Relaxed structures from a DFT study of SiCl4 adsorbed on hydroxylated monoclinic HfO2(-111), with 2.3 terminal OH, 2.3 bridging OH and 2.3 H2O per nm²

They can include metastable forms and reference structures, such as a clean host or a free molecule. Learned potentials proposed many of the starting structures, and made any amorphous part.

A slab (Cl4H24Hf36O84Si), relaxed in r2SCAN+rVV10 with the first 54 atoms held:
149
Lattice="11.8704 0 0 -4.9449 11.0328 0 0 0 32" pbc="T T F"
H 5.781 0.335 5.001
H 0.175 4.016 5.002
H 6.436 7.677 5
H 2.74 1.61 5.149
H 3.403 8.965 5.148
O 3.085 2.509 5.249
H 2.27 3.106 5.204
H 9.008 5.277 5.155
O -2.521 6.178 5.25
H 8.532 6.772 5.204
O 3.746 9.864 5.249
H 2.93 10.46 5.204
O 6.57 0.337 5.549
O 7.226 7.679 5.548
O 0.965 4.016 5.55
H 7.351 2.435 5.778
H 1.745 6.111 5.779
H -3.86 9.795 5.774
O 7.866 3.129 6.224
O 2.26 6.805 6.224
O -3.345 10.486 6.223
O 10.631 0.476 6.784
O 5.026 4.154 6.785
O -0.58 7.831 6.784
O 4.208 0.469 6.934
O -1.397 4.146 6.936
O 4.867 7.824 6.936
Hf 9.511 2.274 7.338
Hf 3.906 5.952 7.338
Hf -1.699 9.63 7.337
Hf 3.778 2.548 7.42
Hf -1.828 6.225 7.42
Hf 4.438 9.903 7.42
O 8.237 0.675 7.487
O 2.632 4.353 7.487
O -2.974 8.031 7.483
Hf 6.253 0.118 7.598
O 1.75 1.951 7.561
Hf 0.649 3.796 7.598
O 8.016 5.628 7.565
Hf 6.913 7.473 7.598
O 2.41 9.307 7.561
Hf 0.501 0.396 7.899
Hf 6.766 4.074 7.9
Hf 1.161 7.751 7.899
O 5.815 2.093 8.199
O 0.21 5.771 8.199
O 6.476 9.449 8.198
O -0.583 2.231 8.48
O 5.682 5.909 8.48
O 0.077 9.586 8.479
O 8.479 3.11 8.806
O 2.873 6.789 8.806
O -2.731 10.466 8.805
O 3.734 2.836 9.456
O -1.872 6.515 9.454
O 4.399 10.203 9.461
O 1.004 3.834 9.835
O 7.283 7.502 9.836
O 6.62 0.173 9.852
O 0.202 0.289 10.019
O 6.472 3.961 10.021
O 0.867 7.661 10.027
Hf 6.129 9.34 10.344
Hf 5.458 1.992 10.36
Hf -0.142 5.676 10.352
O 4.203 0.414 10.611
Hf -0.268 2.286 10.608
O -1.402 4.09 10.633
Hf 6 5.958 10.616
O 4.876 7.763 10.599
Hf 0.39 9.662 10.67
O 9.639 1.676 10.803
Hf 8.509 3.469 10.819
O 4.04 5.361 10.794
Hf 2.906 7.176 10.8
O -1.564 9.036 10.822
Hf -2.694 10.837 10.817
Hf 8.392 0.1 11.048
Hf 2.785 3.787 11.022
Hf -2.817 7.449 11.03
O 1.758 1.802 11.393
O 8.043 5.451 11.412
O 2.445 9.179 11.392
O 1.631 5.626 11.542
O 7.213 1.94 11.611
O -3.974 9.29 11.561
O 4.514 2.937 11.932
O -1.092 6.609 11.919
O 5.184 10.26 11.926
O -0.297 2.601 12.63
O 6.011 6.276 12.627
O 0.427 10.02 12.686
O 3.248 7.216 12.913
O 8.82 3.475 13
O -2.369 10.891 12.967
O 2.406 3.703 13.143
O 8.119 0.044 13.221
O -3.193 7.329 13.159
Hf 1.455 1.689 13.502
Hf 7.741 5.366 13.539
Hf 2.142 9.054 13.512
Hf 7.496 1.97 13.837
O 0.018 5.108 13.831
Hf 2.009 5.663 13.766
O 0.91 7.479 13.809
Hf -3.579 9.303 13.775
O 0.239 0.11 13.873
O 6.466 3.821 13.939
Hf -1.132 6.936 13.944
O 6.29 8.724 13.856
Hf 5.185 10.457 13.946
O 5.589 1.425 13.962
Hf 4.429 3.259 13.954
Hf -1.217 3.603 14.07
Hf 4.997 7.14 14.1
Hf -0.643 10.869 14.271
O -1.569 8.921 14.39
O 3.185 1.695 14.531
O 4.023 5.306 14.452
O 9.722 1.592 14.61
O -2.366 5.323 14.608
O 3.909 8.929 14.621
O 1.152 9.948 15.115
O 0.371 2.708 15.174
O 6.684 6.349 15.18
H 9.761 1.57 15.577
H 0.908 3.387 15.624
H 7.201 7.049 15.617
O 1.655 5.383 15.805
O -3.916 9.021 15.814
O 7.474 1.966 15.926
H 1.439 10.161 16.008
O -0.474 6.888 16.121
H 6.675 9.809 16.142
O 4.554 3.119 16.224
H 0.366 6.334 16.175
O 5.834 10.405 16.16
H 2.442 5.331 16.356
H -0.227 7.793 16.359
H -3.155 9.182 16.385
H 11.108 0.2 16.531
H 4.345 2.209 16.524
H 5.349 3.4 16.695
Cl -1.04 10.994 16.795
Si 7.827 1.793 17.44
Cl 9.81 2.313 17.762
Cl 2.673 10.907 18.088
Cl 6.733 3.012 18.659
